Relaxed structures: R-3m KNdTe2(10-14) on Pnma BaCl2(100)

1 cell of KNdTe2(10-14) on 1 of BaCl2(100), with [1-210] along [010]; the film is strained by +2.4% and −2.8% in the plane and +0.5% along its normal. The learned potential PET-MAD placed the film on the substrate, for up to three pairs of terminations. DFT then relaxed up to 6 Å on each side of the interface, with the rest of the substrate held and the rest of the film rigid, and the same atoms of each slab alone.

The interface (10 Ba, 20 Cl, 7 K, 7 Nd and 14 Te atoms), relaxed in r2SCAN+rVV10:
58
Lattice="4.7076 0 0 0 9.4223 0 0 0 56" pbc="T T F"
Cl 1.181 3.008 7.32
Cl 1.178 8.67 7.57
Ba 3.529 1.213 8.543
Ba 1.175 5.857 8.817
Cl 3.528 4.163 9.616
Cl 3.533 7.834 10.351
Cl 1.178 1.58 10.903
Cl 1.177 5.383 11.856
Ba 1.177 8.303 12.648
Ba 3.531 3.592 12.664
Cl 3.531 0.652 13.487
Cl 3.531 6.326 14.38
Cl 1.177 3.096 14.843
Cl 1.177 8.771 15.736
Ba 3.531 1.12 16.576
Ba 1.177 5.831 16.559
Cl 3.531 4.059 17.399
Cl 3.531 7.808 18.292
Cl 1.177 1.615 18.755
Cl 1.177 5.363 19.648
Ba 3.531 3.592 20.488
Ba 1.177 8.303 20.471
Cl 3.531 0.663 21.313
Cl 3.533 6.292 22.202
Cl 1.179 3.089 22.747
Cl 1.179 8.831 23.523
Ba 3.532 1.128 24.415
Ba 1.181 5.831 24.448
Cl 3.535 4.024 25.379
Cl 3.536 7.59 25.626
Te 1.188 0.91 27.639
K 3.543 3.492 28.312
Nd 3.544 8.242 28.301
Te 1.189 6.066 28.42
Te 3.544 8.29 31.449
K 1.19 1.408 31.476
Nd 1.191 6.112 31.569
Te 3.544 3.95 31.742
Te 1.193 6.2 34.742
Nd 3.544 3.981 34.908
K 3.543 8.687 34.909
Te 1.186 1.756 35.076
Te 3.547 4.084 38.088
Nd 1.19 1.864 38.254
K 1.189 6.571 38.256
Te 3.54 9.061 38.422
Te 1.193 1.967 41.434
K 3.543 4.454 41.602
Nd 3.544 9.17 41.601
Te 1.186 6.945 41.769
Te 3.543 9.149 44.853
K 1.188 2.237 45.007
Nd 1.19 6.976 45.012
Te 3.538 4.757 45.054
Nd 3.542 4.62 48.174
Te 1.191 6.854 48.238
K 3.545 0.026 48.4
Te 1.188 2.577 48.572

The strained slab of R-3m KNdTe2(10-14) alone (7 K, 7 Nd and 14 Te atoms), relaxed in r2SCAN+rVV10:
28
Lattice="4.7076 0 0 0 9.4223 0 0 0 34.56" pbc="T T F"
Te 1.194 0.855 7.05
K 3.548 3.46 7.134
Te 1.194 6.078 7.396
Nd 3.548 8.268 7.509
K 1.194 1.292 10.562
Nd 1.194 5.948 10.575
Te 3.548 8.146 10.552
Te 3.548 3.817 10.733
Te 1.196 6.035 13.766
Nd 3.547 3.815 13.932
K 3.546 8.522 13.934
Te 1.19 1.59 14.1
Te 3.55 3.918 17.113
Nd 1.193 1.699 17.279
K 1.192 6.405 17.28
Te 3.543 8.896 17.447
Te 1.196 1.802 20.459
K 3.546 4.289 20.626
Nd 3.547 9.004 20.625
Te 1.19 6.779 20.793
Te 3.546 8.984 23.877
K 1.191 2.071 24.031
Nd 1.194 6.811 24.036
Te 3.542 4.592 24.078
Nd 3.545 4.455 27.198
Te 1.195 6.689 27.263
K 3.548 9.283 27.424
Te 1.191 2.411 27.596
